Relaxed structures: Pm-3m KMgF3(100) on Pbam PbZrO3(100)

6 cells of KMgF3(100) on 1 of PbZrO3(100), with [010] along [001]; the film is strained by +3.7% and −0.4% in the plane and −0.7% along its normal. The learned potential PET-MAD placed the film on the substrate, for up to three pairs of terminations. DFT then relaxed up to 6 Å on each side of the interface, with the rest of the substrate held and the rest of the film rigid, and the same atoms of each slab alone.

The interface (90 F, 30 K, 30 Mg, 84 O, 28 Pb and 28 Zr atoms), relaxed in r2SCAN+rVV10:
290
Lattice="8.193 0 0 0 11.8044 0 0 0 56" pbc="T T F"
O 0.012 1.425 7.502
O 4.096 1.377 7.565
Zr 2.069 1.296 8.117
Zr 6.126 1.264 8.105
Pb 8.155 4.048 8.26
Pb 4.178 4.566 8.32
Pb 8.129 7.485 8.966
O 6.296 2.93 9.083
O 1.898 2.95 9.129
O 2.515 5.718 9.303
O 5.843 5.673 9.282
O 2.061 11.709 9.392
O 6.102 11.785 9.479
O 6.601 8.797 9.586
O 1.728 8.575 9.811
O 0.02 4.567 10.479
Pb 3.655 7.378 10.452
O 4.118 3.993 10.7
Zr 2.071 4.438 10.925
Zr 6.157 10.19 10.866
Zr 1.995 10.26 10.886
Zr 6.132 4.52 10.953
O 4.073 9.98 11.039
Pb 4.146 1.39 11.242
Pb 8.167 1.464 11.201
O 8.188 10.736 11.311
O 6.383 2.796 12.146
O 1.809 2.853 12.198
O 2.296 5.982 12.239
O 2.432 0.032 12.355
O 5.747 0.02 12.372
O 5.976 5.851 12.412
O 1.865 9.049 12.648
O 6.354 9.026 12.613
O 0 1.11 13.539
Pb 0 10.284 13.594
Pb 4.096 10.354 13.551
O 4.096 1.858 13.681
Zr 2.051 7.371 13.783
Zr 6.142 7.371 13.783
Zr 2.051 1.469 13.883
Zr 6.142 1.469 13.883
O 4.096 7.76 13.985
Pb 0 4.382 14.072
Pb 4.096 4.452 14.114
O 0 7.013 14.127
O 1.786 3.086 15.121
O 6.407 3.086 15.121
O 2.232 0 15.303
O 5.961 0 15.303
O 2.439 5.902 15.303
O 5.754 5.902 15.303
O 1.786 8.718 15.485
O 6.407 8.718 15.485
O 0 4.792 16.479
Pb 0 7.422 16.534
Pb 4.096 7.352 16.492
O 4.096 4.045 16.622
Zr 2.051 10.335 16.723
Zr 6.142 10.335 16.723
Zr 2.051 4.433 16.823
Zr 6.142 4.433 16.823
O 4.096 9.947 16.925
Pb 0 1.52 17.012
Pb 4.096 1.45 17.055
O 0 10.694 17.067
O 1.786 2.816 18.062
O 6.407 2.816 18.062
O 2.439 0 18.243
O 5.754 0 18.243
O 2.232 5.902 18.243
O 5.961 5.902 18.243
O 1.786 8.989 18.425
O 6.407 8.989 18.425
O 0 1.11 19.419
Pb 4.096 10.354 19.432
Pb 0 10.284 19.475
O 4.096 1.858 19.562
Zr 2.051 7.371 19.663
Zr 6.142 7.371 19.663
Zr 2.051 1.469 19.763
Zr 6.142 1.469 19.763
O 4.096 7.76 19.865
Pb 0 4.382 19.952
Pb 4.096 4.452 19.995
O 0 7.013 20.008
O 1.786 3.086 21.002
O 6.407 3.086 21.002
O 2.232 0 21.184
O 5.961 0 21.184
O 2.439 5.902 21.184
O 5.754 5.902 21.184
O 1.786 8.718 21.365
O 6.407 8.718 21.365
O 0 4.792 22.359
Pb 0 7.422 22.415
Pb 4.096 7.352 22.372
O 4.096 4.045 22.502
Zr 2.051 10.335 22.604
Zr 6.142 10.335 22.604
Zr 2.051 4.433 22.704
Zr 6.142 4.433 22.704
O 4.096 9.947 22.805
Pb 8.162 1.526 22.939
Pb 4.033 1.45 22.989
O 0.003 10.606 22.972
O 1.81 2.775 23.873
O 6.481 2.909 24.039
O 6.035 5.988 24.048
O 5.746 0.009 24.097
O 2.43 11.785 24.134
O 2.28 5.814 24.243
O 1.921 8.997 24.318
O 6.323 9.055 24.38
O 8.177 1.057 25.244
Pb 4.124 10.399 25.243
Pb 8.172 10.275 25.332
O 4.061 1.835 25.423
Zr 6.107 7.333 25.508
Zr 2.027 7.373 25.53
Zr 1.979 1.487 25.678
Zr 6.104 1.518 25.716
O 4.124 7.656 25.839
O 0.027 7.493 25.854
Pb 7.836 4.306 25.994
Pb 3.51 4.391 26.112
O 1.754 3.177 26.707
O 6.546 2.907 26.998
O 6.042 11.736 27.037
O 6.337 6.005 27.098
O 2.185 0.102 27.176
O 2.299 6.068 27.177
O 2.107 8.783 27.391
O 6.288 8.726 27.455
Pb 7.914 7.229 28.105
Pb 3.872 7.413 28.116
Zr 6.199 10.431 28.433
Zr 2.108 10.459 28.435
O 4.163 10.236 28.844
O 0.068 10.416 28.833
K 0.149 1.183 30.525
K 4.262 1.162 30.614
F 2.168 10.872 30.629
F 6.231 10.878 30.629
F 2.257 3.017 30.717
F 6.327 3.018 30.731
K 0.242 4.875 30.714
K 4.344 4.905 30.713
F 2.267 7.02 30.741
F 6.342 7.009 30.739
K 0.195 8.867 31.004
K 4.288 8.867 31.059
F 2.235 1.041 32.638
F 6.323 1.041 32.644
F 0.193 3.003 32.684
Mg 2.241 3.007 32.657
F 4.287 3.008 32.697
Mg 6.338 3.007 32.664
F 2.239 4.974 32.692
F 6.343 4.974 32.699
F 0.197 6.919 32.733
Mg 2.243 6.926 32.691
Mg 6.345 6.926 32.691
F 2.227 8.94 32.73
F 6.338 8.939 32.725
F 0.168 10.913 32.652
Mg 2.213 10.916 32.675
F 4.264 10.915 32.672
Mg 6.318 10.915 32.674
F 4.294 6.913 32.751
K 0.184 1.064 34.645
K 4.28 1.063 34.65
F 2.235 2.999 34.645
F 6.337 2.999 34.648
F 2.221 10.904 34.646
F 6.325 10.901 34.646
K 0.191 4.966 34.657
K 4.286 4.966 34.658
F 2.237 6.956 34.659
F 6.34 6.959 34.659
K 0.185 8.918 34.687
K 4.282 8.918 34.691
F 2.234 1.049 36.621
F 6.331 1.049 36.621
F 0.186 3.017 36.621
Mg 2.234 3.017 36.621
F 4.283 3.017 36.621
Mg 6.331 3.017 36.621
F 2.234 4.984 36.621
F 6.331 4.984 36.621
F 0.186 6.952 36.621
Mg 2.234 6.952 36.621
F 4.283 6.952 36.621
Mg 6.331 6.952 36.621
F 2.234 8.919 36.621
F 6.331 8.919 36.621
F 0.186 10.886 36.621
Mg 2.234 10.886 36.621
F 4.283 10.886 36.621
Mg 6.331 10.886 36.621
K 0.186 1.049 38.583
K 4.283 1.049 38.583
F 2.234 3.017 38.583
F 6.331 3.017 38.583
K 0.186 4.984 38.583
K 4.283 4.984 38.583
F 2.234 6.952 38.583
F 6.331 6.952 38.583
K 0.186 8.919 38.583
K 4.283 8.919 38.583
F 2.234 10.886 38.583
F 6.331 10.886 38.583
F 2.234 1.049 40.544
F 6.331 1.049 40.544
F 0.186 3.017 40.544
Mg 2.234 3.017 40.544
F 4.283 3.017 40.544
Mg 6.331 3.017 40.544
F 2.234 4.984 40.544
F 6.331 4.984 40.544
F 0.186 6.952 40.544
Mg 2.234 6.952 40.544
F 4.283 6.952 40.544
Mg 6.331 6.952 40.544
F 2.234 8.919 40.544
F 6.331 8.919 40.544
F 0.186 10.886 40.544
Mg 2.234 10.886 40.544
F 4.283 10.886 40.544
Mg 6.331 10.886 40.544
K 0.186 1.049 42.506
K 4.283 1.049 42.506
F 2.234 3.017 42.506
F 6.331 3.017 42.506
K 0.186 4.984 42.506
K 4.283 4.984 42.506
F 2.234 6.952 42.506
F 6.331 6.952 42.506
K 0.186 8.919 42.506
K 4.283 8.919 42.506
F 2.234 10.886 42.506
F 6.331 10.886 42.506
F 2.231 1.05 44.478
F 6.327 1.05 44.478
F 0.185 3.016 44.476
Mg 2.235 3.018 44.469
F 4.281 3.016 44.476
Mg 6.331 3.018 44.469
F 2.231 4.985 44.478
F 6.327 4.985 44.478
F 0.185 6.951 44.476
Mg 2.235 6.953 44.469
F 4.281 6.951 44.476
Mg 6.331 6.953 44.469
F 2.231 8.92 44.478
F 6.327 8.92 44.478
F 0.185 10.886 44.476
Mg 2.235 10.888 44.469
F 4.281 10.886 44.476
Mg 6.331 10.888 44.469
F 2.234 3.017 46.435
F 6.331 3.017 46.435
F 2.234 6.951 46.435
F 6.331 6.951 46.435
F 2.234 10.886 46.435
F 6.331 10.886 46.435
K 0.183 1.048 46.489
K 4.279 1.048 46.489
K 0.183 4.983 46.489
K 4.279 4.983 46.489
K 0.183 8.918 46.489
K 4.279 8.918 46.489
F 0.184 3.019 48.416
Mg 2.232 3.017 48.36
F 4.28 3.019 48.416
Mg 6.328 3.017 48.36
F 0.184 6.954 48.416
Mg 2.232 6.951 48.36
F 4.28 6.954 48.416
Mg 6.328 6.951 48.36
F 0.184 10.888 48.416
Mg 2.232 10.886 48.36
F 4.28 10.888 48.416
Mg 6.328 10.886 48.36
F 2.226 1.048 48.519
F 6.322 1.048 48.519
F 2.226 4.983 48.519
F 6.322 4.983 48.519
F 2.226 8.918 48.519
F 6.322 8.918 48.519

The strained slab of Pm-3m KMgF3(100) alone (90 F, 30 K and 30 Mg atoms), relaxed in r2SCAN+rVV10:
150
Lattice="8.193 0 0 0 11.8044 0 0 0 32" pbc="T T F"
F 2.241 3.034 7.098
F 6.339 3.034 7.098
F 2.243 6.969 7.099
F 6.339 6.97 7.099
F 2.242 10.903 7.099
F 6.339 10.905 7.099
K 0.194 1.066 7.192
K 4.292 1.064 7.192
K 0.198 5 7.192
K 4.291 5 7.191
K 0.195 8.934 7.192
K 4.292 8.934 7.193
F 2.243 1.067 9.082
F 6.339 1.067 9.083
F 0.195 3.034 9.078
Mg 2.243 3.034 9.053
F 4.291 3.034 9.077
Mg 6.339 3.034 9.053
F 2.243 5.001 9.082
F 6.339 5.002 9.082
F 0.195 6.968 9.078
Mg 2.244 6.969 9.053
F 4.291 6.969 9.078
Mg 6.34 6.969 9.053
F 2.242 8.936 9.083
F 6.34 8.936 9.082
F 0.195 10.904 9.078
Mg 2.243 10.903 9.053
F 4.291 10.903 9.078
Mg 6.34 10.904 9.053
K 0.196 1.066 11.049
K 4.293 1.067 11.05
F 2.244 3.034 11.035
F 6.339 3.034 11.035
K 4.293 5 11.05
F 2.244 6.969 11.035
F 6.34 6.969 11.035
K 0.197 8.935 11.05
F 2.244 10.904 11.035
F 6.34 10.904 11.035
K 0.196 5 11.05
K 4.293 8.935 11.05
F 2.244 1.067 13.004
F 6.341 1.067 13.004
F 0.196 3.034 13.004
Mg 2.244 3.034 13.004
F 4.293 3.034 13.004
Mg 6.341 3.034 13.004
F 2.244 5.002 13.004
F 6.341 5.002 13.004
F 0.196 6.969 13.004
Mg 2.244 6.969 13.004
F 4.293 6.969 13.004
Mg 6.341 6.969 13.004
F 2.244 8.936 13.004
F 6.341 8.936 13.004
F 0.196 10.904 13.004
Mg 2.244 10.904 13.004
F 4.293 10.904 13.004
Mg 6.341 10.904 13.004
K 0.196 1.067 14.966
K 4.293 1.067 14.966
F 2.244 3.034 14.966
F 6.341 3.034 14.966
K 0.196 5.002 14.966
K 4.293 5.002 14.966
F 2.244 6.969 14.966
F 6.341 6.969 14.966
K 0.196 8.936 14.966
K 4.293 8.936 14.966
F 2.244 10.904 14.966
F 6.341 10.904 14.966
F 2.244 1.067 16.927
F 6.341 1.067 16.927
F 0.196 3.034 16.927
Mg 2.244 3.034 16.927
F 4.293 3.034 16.927
Mg 6.341 3.034 16.927
F 2.244 5.002 16.927
F 6.341 5.002 16.927
F 0.196 6.969 16.927
Mg 2.244 6.969 16.927
F 4.293 6.969 16.927
Mg 6.341 6.969 16.927
F 2.244 8.936 16.927
F 6.341 8.936 16.927
F 0.196 10.904 16.927
Mg 2.244 10.904 16.927
F 4.293 10.904 16.927
Mg 6.341 10.904 16.927
K 0.196 1.067 18.889
K 4.293 1.067 18.889
F 2.244 3.034 18.889
F 6.341 3.034 18.889
K 0.196 5.002 18.889
K 4.293 5.002 18.889
F 2.244 6.969 18.889
F 6.341 6.969 18.889
K 0.196 8.936 18.889
K 4.293 8.936 18.889
F 2.244 10.904 18.889
F 6.341 10.904 18.889
F 2.241 1.068 20.861
F 6.337 1.068 20.861
F 0.195 3.034 20.859
Mg 2.245 3.036 20.852
F 4.291 3.034 20.859
Mg 6.341 3.036 20.852
F 2.241 5.003 20.861
F 6.337 5.003 20.861
F 0.195 6.968 20.859
Mg 2.245 6.97 20.852
F 4.291 6.968 20.859
Mg 6.341 6.97 20.852
F 2.241 8.937 20.861
F 6.337 8.937 20.861
F 0.195 10.903 20.859
Mg 2.245 10.905 20.852
F 4.291 10.903 20.859
Mg 6.341 10.905 20.852
F 2.244 3.034 22.818
F 6.341 3.034 22.818
F 2.244 6.969 22.818
F 6.341 6.969 22.818
F 2.244 10.904 22.818
F 6.341 10.904 22.818
K 0.193 1.065 22.872
K 4.289 1.065 22.872
K 0.193 5 22.872
K 4.289 5 22.872
K 0.193 8.935 22.872
K 4.289 8.935 22.872
Mg 2.242 3.034 24.743
Mg 6.338 3.034 24.743
Mg 2.242 6.969 24.743
Mg 6.338 6.969 24.743
Mg 2.242 10.903 24.743
Mg 6.338 10.903 24.743
F 0.194 3.036 24.799
F 4.29 3.036 24.799
F 0.194 6.971 24.799
F 4.29 6.971 24.799
F 0.194 10.906 24.799
F 4.29 10.906 24.799
F 2.236 1.065 24.902
F 6.332 1.065 24.902
F 2.236 5 24.902
F 6.332 5 24.902
F 2.236 8.935 24.902
F 6.332 8.935 24.902
